Relaxed surfaces of Ca2SiSe4 (Pnma)

Miller indices refer to the conventional cell with roughly a = 14.1 Å, b = 8.6 Å, c = 6.6 Å. A slab's termination, or an adsorbate's site, needn't be the most stable one. Unless it was free, the lattice is the bulk crystal's, which may come from another functional.

A (100) slab (8 Ca, 16 Se and 4 Si atoms), relaxed in r2SCAN:
28
Lattice="6.5419 0 0 0 8.5628 0 0 0 28.5822" pbc="T T F"
Se 4.864 0.4 8.361
Se 4.864 3.881 8.361
Ca 5.776 6.422 8.981
Se 1.541 2.141 9.336
Si 5.855 2.141 9.452
Se 1.795 6.422 9.99
Ca 3.213 0.222 10.729
Ca 3.213 4.059 10.729
Se 5.092 2.141 11.658
Se 5.105 6.422 11.884
Si 0.829 6.422 12.096
Se 1.682 4.624 13.201
Se 1.682 8.221 13.201
Ca 0.26 2.141 13.983
Ca 3.531 6.422 14.599
Se 4.953 0.342 15.381
Se 4.953 3.939 15.381
Si 4.1 2.141 16.486
Se 1.835 2.141 16.698
Se 1.821 6.422 16.924
Ca 6.483 4.504 17.853
Ca 6.483 8.341 17.853
Se 5.066 2.141 18.592
Si 2.584 6.422 19.13
Se 4.812 6.422 19.246
Ca 2.505 2.141 19.602
Se 1.593 4.681 20.222
Se 1.593 8.163 20.222

A (100) slab (8 Ca, 16 Se and 4 Si atoms), relaxed in r2SCAN:
28
Lattice="6.5419 0 0 0 8.5628 0 0 0 29.8337" pbc="T T F"
Ca 0.066 2.141 8.08
Se 4.774 0.277 8.96
Se 4.774 4.004 8.96
Si 4.019 2.141 10.056
Se 1.742 2.141 10.248
Se 1.836 6.422 10.517
Ca 6.529 4.398 11.42
Ca 6.529 8.446 11.42
Se 4.857 2.141 12.17
Si 2.579 6.422 12.651
Se 4.85 6.422 12.751
Se 1.696 4.63 13.785
Se 1.696 8.214 13.785
Ca 3.135 2.141 14.561
Ca 6.406 6.422 15.273
Se 4.967 0.349 16.049
Se 4.967 3.932 16.049
Se 1.579 2.141 17.083
Si 5.85 2.141 17.183
Se 1.586 6.422 17.664
Ca 3.258 0.117 18.414
Ca 3.258 4.165 18.414
Se 5.107 2.141 19.317
Se 5.013 6.422 19.586
Si 0.748 6.422 19.778
Se 1.503 4.559 20.874
Se 1.503 8.285 20.874
Ca 3.337 6.422 21.754

A (121) slab (24 Ca, 48 Se and 12 Si atoms), relaxed in r2SCAN with the first 30 atoms held:
84
Lattice="15.6368 0 0 5.4738 14.6332 0 0 0 25.362" pbc="T T F"
Se 20.013 13.488 10.905
Se 1.883 3.776 10.983
Se 12.571 13.347 11.463
Se 16.21 14.459 11.502
Se 2.813 0.287 11.69
Ca 4.409 5.075 11.821
Si 12.657 7.008 12.019
Ca 6.931 12.357 11.958
Se 13.368 9.183 12.089
Se 5.655 9.678 12.143
Se 9.457 10.816 12.078
Se 17.652 10.676 12.636
Ca 5.474 0.877 12.681
Ca 13.292 0.877 12.681
Si 2.102 2.234 12.661
Se 14.406 5.712 12.726
Ca 8.211 8.194 12.681
Ca 16.029 8.194 12.681
Si 14.32 14.153 12.701
Se 10.767 6.709 13.219
Se 6.964 5.571 13.284
Se 3.054 7.204 13.273
Si 3.764 9.379 13.343
Ca 9.491 4.03 13.404
Ca 12.012 11.312 13.541
Se 8.135 1.467 13.672
Se 15.849 1.928 13.86
Se 3.851 3.04 13.899
Se 14.539 12.611 14.379
Se 12.046 2.899 14.457
Se 7.399 4.814 7.737
Se 8.079 1.156 7.881
Se 18.18 14.175 7.865
Se 0.447 1.14 8.03
Se 18.742 9.986 8.316
Se 15.078 11.467 8.518
Se 11.122 10.671 8.588
Ca 12.898 13.067 8.665
Ca 10.734 1.293 9.035
Si 7.533 3.035 9.064
Ca 9.656 5.794 9.077
Se 7.542 11.701 9.124
Si 14.308 0.437 9.195
Si 18.289 8.03 9.151
Ca 13.627 9.258 9.22
Ca 5.806 9.359 9.227
Ca 2.887 1.725 9.274
Se 4.355 6.675 9.251
Se 16.211 7.45 9.655
Se 8.422 8.236 9.722
Se 12.482 6.476 9.769
Si 9.255 10.412 9.824
Ca 17.439 12.202 9.893
Ca 14.892 4.652 10.116
Se 13.276 2.323 10.151
Se 5.576 2.709 10.257
Se 9.34 3.408 10.505
Se 7.081 12.979 14.857
Se 10.845 13.679 15.105
Ca 17.167 11.735 15.246
Se 18.782 14.064 15.211
Ca 14.62 4.185 15.469
Si 7.167 5.975 15.538
Se 7.999 8.151 15.64
Se 3.94 9.911 15.593
Se 15.848 8.937 15.707
Ca 8.061 0.029 16.088
Ca 10.615 7.028 16.135
Ca 2.795 7.129 16.142
Se 12.066 9.713 16.111
Si 12.276 1.318 16.167
Se 8.879 4.687 16.238
Si 13.77 8.357 16.211
Ca 0.214 0.461 16.327
Ca 6.766 10.593 16.285
Si 8.889 13.352 16.298
Ca 3.523 3.32 16.697
Se 16.98 4.92 16.844
Se 5.3 5.716 16.773
Se 13.316 6.401 17.046
Se 10.501 0.614 17.332
Se 2.869 0.598 17.481
Se 13.878 2.213 17.497
Se 9.022 11.573 17.625

A (201) slab (24 Ca, 48 Se and 12 Si atoms), relaxed in r2SCAN with the first 40 atoms held:
84
Lattice="8.5628 0 0 0 19.2999 0 0 0 30.0516" pbc="T T F"
Se 2.141 1.805 11.865
Se 2.141 11.26 12.077
Se 6.422 2.083 12.292
Ca 2.141 4.682 12.314
Se 6.422 11.707 12.319
Ca 0 0 12.621
Ca 4.281 0 12.621
Se 2.141 7.592 12.923
Ca 6.422 14.618 12.928
Se 2.141 17.217 12.951
Se 6.422 8.04 13.165
Se 6.422 17.495 13.377
Si 6.422 10.179 13.982
Se 0.344 14.267 14.546
Se 3.938 14.267 14.546
Si 2.141 15.683 14.609
Se 0.344 4.509 14.663
Se 3.938 4.509 14.663
Ca 2.141 11.94 14.908
Ca 0 7.432 15.026
Ca 4.281 7.432 15.026
Ca 6.422 2.925 15.143
Se 4.625 10.356 15.389
Se 8.219 10.356 15.389
Si 6.422 18.481 15.443
Se 4.625 0.598 15.506
Se 8.219 0.598 15.506
Si 2.141 4.686 16.07
Se 2.141 16.67 16.674
Se 2.141 6.825 16.886
Ca 2.141 0.247 17.124
Se 6.422 7.273 17.128
Se 6.422 16.948 17.101
Ca 0 14.865 17.43
Ca 4.281 14.865 17.43
Se 2.141 3.157 17.732
Ca 6.422 10.183 17.737
Se 2.141 12.782 17.76
Se 6.422 3.605 17.975
Se 6.422 13.06 18.186
Se 6.44 16.194 7.569
Se 2.503 1.966 7.973
Se 6.425 12.483 8.297
Se 6.437 2.526 8.543
Ca 0.398 3.644 8.457
Ca 6.451 18.867 8.577
Si 6.425 14.61 9.113
Si 2.248 0.741 9.793
Se 3.892 8.966 9.788
Se 0.448 18.59 9.787
Se 0.258 8.937 9.861
Se 3.956 18.497 9.87
Ca 2.139 16.248 10.249
Ca 4.414 11.756 10.288
Ca 8.427 11.758 10.29
Ca 6.29 7.399 10.446
Si 6.311 3.593 10.579
Se 4.575 5.025 10.598
Se 4.596 14.686 10.576
Se 8.246 14.694 10.583
Se 8.137 5.058 10.702
Si 2.101 9.103 11.199
Si 6.383 5.762 18.853
Se 3.856 9.806 19.35
Se 0.315 0.179 19.476
Se 3.965 0.171 19.468
Se 0.294 9.84 19.453
Si 2.03 11.272 19.473
Ca 2.009 7.466 19.606
Ca 0.132 3.108 19.764
Ca 4.145 3.107 19.762
Ca 6.421 17.916 19.802
Se 4.539 5.928 20.191
Se 8.237 15.667 20.181
Se 8.173 5.899 20.263
Si 6.53 14.124 20.259
Se 4.729 15.575 20.264
Si 2.143 0.255 20.939
Se 2.155 12.339 21.509
Ca 2.17 15.297 21.475
Ca 4.679 11.221 21.595
Se 2.143 2.382 21.755
Se 6.785 12.899 22.078
Se 2.159 17.97 22.483

A (211) slab (24 Ca, 48 Se and 12 Si atoms), relaxed in r2SCAN with the first 36 atoms held:
84
Lattice="10.7759 0 0 -2.8328 17.5895 0 0 0 29.1216" pbc="T T F"
Si 0.674 3.664 11.779
Se -1.519 16.339 12.214
Se 5.189 7.47 12.316
Ca 7.374 1.536 12.464
Ca 5.957 10.331 12.464
Se 6.725 13.192 12.613
Se 2.657 4.323 12.714
Si 0.464 16.999 13.149
Se 10.079 2.6 13.225
Se 3.252 11.377 13.249
Ca -1.21 13.647 13.41
Ca 4.178 14.152 13.78
Se 1.365 8.205 13.987
Se 1.337 15.05 13.974
Se 8.045 6.181 14.076
Se 5.162 16.865 14.172
Si 6.062 7.271 14.423
Ca 0 0 14.561
Ca -1.416 8.795 14.561
Si 1.881 10.319 14.699
Se 2.781 0.725 14.95
Se -0.102 11.409 15.046
Se 6.606 2.54 15.148
Se 6.578 9.384 15.135
Ca 3.765 3.437 15.342
Ca 9.153 3.942 15.712
Se 4.691 6.212 15.872
Se -2.136 14.99 15.896
Si 7.479 0.591 15.973
Se 5.286 13.267 16.407
Se 1.218 4.397 16.509
Ca 1.986 7.258 16.657
Ca 0.569 16.053 16.657
Se 2.754 10.119 16.806
Se 9.462 1.25 16.907
Si 7.269 13.926 17.342
Se 5.342 1.828 8.201
Se 7.817 4.833 8.29
Se 6.483 15.139 9.139
Si 6.936 3.086 9.25
Ca 3.737 16.849 9.336
Se 5.368 11.468 9.721
Se 8.378 1.29 9.821
Se 1.297 9.217 9.833
Se 1.089 2.518 9.85
Ca 7.926 17.517 10.018
Ca 3.79 2.679 10.481
Ca 2.602 11.788 10.46
Si 5.672 13.56 10.546
Si -0.395 10.228 10.785
Se -0.286 12.402 10.792
Ca 7.827 6.111 10.978
Se 3.562 14.437 10.983
Se -0.136 5.685 11.166
Se 6.189 3.831 11.326
Se 4.716 0.249 11.623
Ca 2.321 6.972 11.649
Se 8.652 9.14 11.572
Se -0.781 8.372 17.421
Se 3.213 17.143 17.363
Ca 5.689 10.477 17.53
Ca 0.166 11.037 17.875
Se 8.114 5.233 18.137
Se 4.177 3.133 18.248
Se 8.147 12.031 18.263
Si 2.168 4.214 18.618
Se 1.262 13.739 18.565
Ca 3.991 14.721 18.638
Ca 5.357 5.823 18.653
Si 8.599 7.339 18.983
Se 6.748 15.307 19.123
Se 6.558 8.388 19.212
Se 2.605 6.306 19.352
Se -0.113 16.885 19.54
Ca 10.146 0.685 19.627
Ca 5.457 0.96 19.887
Ca -1.526 14.219 19.876
Se 0.998 3.015 20.127
Si 1.163 15.193 20.548
Ca 9.278 4.356 20.587
Se 7.941 1.869 20.795
Se 9.555 7.165 20.955
Se 3.189 15.924 21.094
Se 0.069 14.091 22.11
